Relaxed surfaces of Tl6IrO12 (R-3)

Miller indices refer to the conventional cell with roughly a = 9.8 Å, c = 9.4 Å. A slab's termination, or an adsorbate's site, needn't be the most stable one. Unless it was free, the lattice is the bulk crystal's, which may come from another functional.

A (0001) slab (4 Ir, 48 O and 24 Tl atoms, net moment 11.9 μB), relaxed in r2SCAN:
76
Lattice="9.707 0 0 4.8535 8.4065 0 0 0 25.9605" pbc="T T F"
O 1.573 0.369 7.256
O 8.601 1.178 7.256
O 4.386 6.86 7.256
O 10.879 3.969 7.585
O 7.704 5.407 7.585
O 10.537 7.437 7.585
Tl 8.904 3.428 8.147
Tl 11.993 5.997 8.147
Tl 8.224 7.388 8.147
Ir 0 0 8.197
Tl 6.39 0.896 8.396
Tl 2.434 2.425 8.396
Tl 5.736 5.086 8.396
O 3.993 0.989 8.693
O 6.854 2.964 8.693
O 3.714 4.454 8.693
O 10.165 1.593 9.317
O 6.004 7.213 9.317
O 12.952 8.006 9.317
O 9.106 4.095 10.381
O 11.314 5.839 10.381
O 8.7 6.879 10.381
O 6.035 1.111 10.751
O 2.799 2.625 10.751
O 5.727 4.67 10.751
Tl 4.027 0.664 11.25
Tl 7.118 3.156 11.25
Tl 3.415 4.587 11.25
Ir 9.707 5.604 11.427
Tl 10.507 2.166 11.533
Tl 6.329 6.631 11.533
Tl 12.285 8.016 11.533
O 2.06 0.231 12.019
O 8.477 1.669 12.019
O 4.023 6.507 12.019
O 10.728 4.347 12.46
O 8.108 5.349 12.46
O 10.285 7.117 12.46
O 4.275 1.29 13.501
O 6.453 3.057 13.501
O 3.833 4.059 13.501
O 10.537 1.9 13.942
O 6.084 6.738 13.942
O 12.5 8.176 13.942
Tl 2.275 0.39 14.427
Tl 8.231 1.775 14.427
Tl 4.054 6.241 14.427
Ir 4.853 2.802 14.534
Tl 11.145 3.82 14.711
Tl 7.442 5.251 14.711
Tl 10.533 7.742 14.711
O 8.833 3.736 15.209
O 11.762 5.782 15.209
O 8.526 7.295 15.209
O 5.86 1.527 15.58
O 3.246 2.568 15.58
O 5.454 4.311 15.58
O 1.609 0.4 16.644
O 8.556 1.193 16.644
O 4.396 6.813 16.644
O 10.847 3.953 17.268
O 7.707 5.443 17.268
O 10.567 7.417 17.268
Tl 8.824 3.32 17.565
Tl 12.126 5.982 17.565
Tl 8.17 7.511 17.565
Ir 0 0 17.763
Tl 6.337 1.019 17.814
Tl 2.567 2.409 17.814
Tl 5.656 4.978 17.814
O 4.023 0.969 18.375
O 6.856 3 18.375
O 3.681 4.438 18.375
O 10.174 1.547 18.704
O 5.959 7.229 18.704
O 12.988 8.038 18.704

A (21-31) slab (4 Ir, 48 O and 24 Tl atoms, net moment 7.3 μB), relaxed in r2SCAN:
76
Lattice="6.4332 0 0 2.6705 13.3001 0 0 0 27.1735" pbc="T T F"
O 5.764 4.344 7.518
O 5.236 9.347 8.176
O 5.708 1.793 8.421
O 2.047 7.482 8.409
O 4.852 13.27 8.355
O 1.736 3.296 8.556
Tl 3.504 1.647 8.905
Ir 6.366 3.587 8.959
Tl 5.903 11.183 8.957
Tl 6.471 7.611 9.149
Tl 2.903 13.168 9.15
Tl 2.825 5.404 9.159
Tl 3.247 9.01 9.33
O 4.356 3.806 9.522
O 7.018 5.347 9.616
O 7.272 12.67 9.587
O 4.467 7.101 9.792
O 3.817 11.041 9.949
O 7.263 9.614 10.192
O 6.469 3.067 10.747
O 3.273 1.617 11.121
O 2.91 5.437 11.446
O 2.87 13.29 11.422
O 6.771 7.417 11.61
O 2.818 8.807 11.696
Tl 4.19 3.452 11.837
Tl 4.41 7.085 11.976
Tl 7.224 13.18 12.036
Tl 7.356 5.162 12.057
Ir 7.378 9.195 12.063
Tl 3.796 11.147 12.139
Tl 1.281 1.496 12.408
O 5.535 9.597 12.423
O 7.942 10.983 12.52
O 5.351 5.016 12.739
O 5.274 12.837 12.83
O 2.103 3.315 13.069
O 5.311 1.865 13.245
O 7.555 8.762 13.929
O 4.33 7.312 14.104
O 3.829 11.09 14.344
O 7.516 5.611 14.434
O 7.594 12.944 14.653
O 0.899 1.03 14.751
Tl 5.152 9.131 14.765
Tl 5.308 12.78 15.035
Ir 5.489 1.432 15.111
Tl 5.511 5.465 15.117
Tl 8.313 10.747 15.138
Tl 2.023 3.541 15.197
Tl 2.243 7.175 15.337
O 3.615 1.819 15.478
O 6.096 3.21 15.563
O 3.523 5.19 15.728
O 6.233 10.637 15.752
O 3.161 9.01 16.053
O 6.398 7.56 16.427
O 5.604 1.013 16.982
O 5.287 12.886 17.225
O 1.966 3.526 17.382
O 5.849 5.28 17.558
O 8.265 11.257 17.586
O 2.077 6.821 17.652
Tl 3.186 1.616 17.844
Tl 6.395 3.016 18.025
Tl 3.608 5.223 18.015
Tl 6.2 10.759 18.024
Ir 6.5 7.04 18.214
Tl 3.201 12.744 18.217
Tl 2.929 8.98 18.269
O 4.697 7.331 18.617
O 4.386 3.145 18.764
O 7.158 8.834 18.752
O 4.252 10.657 18.818
O 1.197 1.28 18.997
O 7.103 6.283 19.655

A (01-12) slab (3 Ir, 36 O and 18 Tl atoms, net moment 9 μB), relaxed in r2SCAN:
57
Lattice="6.4332 0 0 0 9.707 0 0 0 27.5753" pbc="T T F"
O 3.713 3.689 7.18
Tl 3.633 5.531 8.079
O 1.22 5.906 8.259
Tl 2.896 2.444 8.59
O 0.572 3.255 8.698
O 3.646 7.508 8.658
Tl 1.739 8.125 9.355
O 1.999 0.841 9.527
O 5.339 5.327 9.643
O 6.217 8.912 9.583
Ir 0.773 4.833 9.71
O 2.668 4.362 9.923
Tl 6.412 1.461 10.123
O 4.389 2.022 10.412
Tl 5.116 7.449 10.695
O 0.995 6.436 10.822
O 0.26 3.721 11.247
O 3.076 8.528 11.28
Tl 4.395 4.038 11.49
Tl 2.987 0.827 11.92
O 4.182 6.113 12.161
O 0.646 1.009 12.259
Tl 2.184 7.133 12.724
O 2.938 2.793 12.77
O 6.126 8.136 12.756
Tl 0.965 3.392 13.424
O 4.615 0.614 13.585
O 5.317 4.01 13.705
Ir 0 0 13.788
O 1.116 5.697 13.871
O 1.818 9.093 13.99
Tl 5.468 6.315 14.152
O 0.307 1.571 14.819
O 3.495 6.914 14.805
Tl 4.249 2.574 14.852
O 5.787 8.698 15.316
O 2.252 3.594 15.414
Tl 3.446 8.88 15.655
Tl 2.038 5.669 16.086
O 3.357 1.179 16.295
O 6.173 5.986 16.329
O 5.438 3.271 16.753
Tl 1.317 2.258 16.88
O 2.044 7.685 17.163
Tl 0.021 8.246 17.452
O 3.765 5.345 17.652
O 1.094 4.38 17.933
Ir 5.66 4.874 17.865
O 0.216 0.795 17.992
O 4.434 8.866 18.048
Tl 4.694 1.582 18.22
O 2.787 2.199 18.917
O 5.862 6.452 18.877
Tl 3.538 7.263 18.985
O 5.214 3.801 19.316
Tl 2.8 4.176 19.497
O 2.72 6.018 20.395

A (10-11) slab (2 Ir, 24 O and 12 Tl atoms, net moment 6 μB), relaxed in r2SCAN:
38
Lattice="6.4332 0 0 -0.8902 6.3713 0 0 0 25.9883" pbc="T T F"
O 5.494 2.921 7.15
O 2.83 1.427 7.354
Tl 0.896 2.158 7.503
O -0.398 6.189 8.095
Tl 1.975 5.899 8.187
O 2.204 3.895 8.564
Tl 4.322 2.704 8.882
O 4.597 0.339 9.464
O 0.324 1.885 9.758
Ir 5.54 6.35 9.897
O 5.319 4.456 10.108
O 1.008 5.993 10.353
Tl 1.357 3.708 10.724
O 3.326 2.535 10.802
O 5.884 0.123 11.733
Tl 3.514 0.574 11.759
Tl 4.617 4.035 12.322
O 2.638 4.83 12.395
O 0.247 3.372 12.565
O 4.406 1.976 13.423
O 2.015 0.518 13.594
Tl 0.036 1.313 13.667
Tl 1.139 4.774 14.229
O 5.202 5.225 14.255
O 1.327 2.813 15.186
Tl 3.296 1.641 15.264
O 2.755 5.726 15.635
O 5.767 0.892 15.88
Ir 4.656 5.369 16.091
O 4.329 3.463 16.23
O 0.056 5.01 16.524
Tl 0.331 2.644 17.107
O 2.448 1.453 17.424
Tl 1.788 5.821 17.802
O 4.161 5.531 17.893
Tl 3.757 3.19 18.485
O 1.823 3.921 18.634
O 5.592 2.427 18.838
